Relaxed structures: AlP/AlAs on GaAs0.5P0.5(110)

Each layer is strained to the substrate's lattice, and an alloy is one quasirandom cell.

A superlattice of the two layers (Al16As8P8), relaxed in r2SCAN:
32
Lattice="3.9195 0 0 0 5.543 0 0 0 31.572" pbc="T T T"
P 1.96 4.154 0.962
Al 0 5.505 0.98
P 0 1.379 2.879
Al 1.96 2.742 2.869
P 1.96 4.148 4.784
Al 0 5.517 4.792
P 0 1.378 6.707
Al 1.96 2.747 6.702
P 1.96 4.149 8.618
Al 0 5.518 8.622
P 0 1.377 10.54
Al 1.96 2.745 10.532
P 1.96 4.15 12.445
Al 0 5.513 12.455
Al 1.96 2.733 14.344
P 0 1.383 14.362
Al 0 0.044 16.316
As 1.96 4.154 16.335
As 0 1.385 18.361
Al 1.96 2.809 18.372
Al 0 0.034 20.397
As 1.96 4.159 20.405
As 0 1.386 22.43
Al 1.96 2.804 22.435
Al 0 0.033 24.462
As 1.96 4.158 24.467
As 0 1.387 26.492
Al 1.96 2.806 26.5
Al 0 0.037 28.524
As 1.96 4.157 28.535
As 0 1.382 30.561
Al 1.96 2.816 30.58
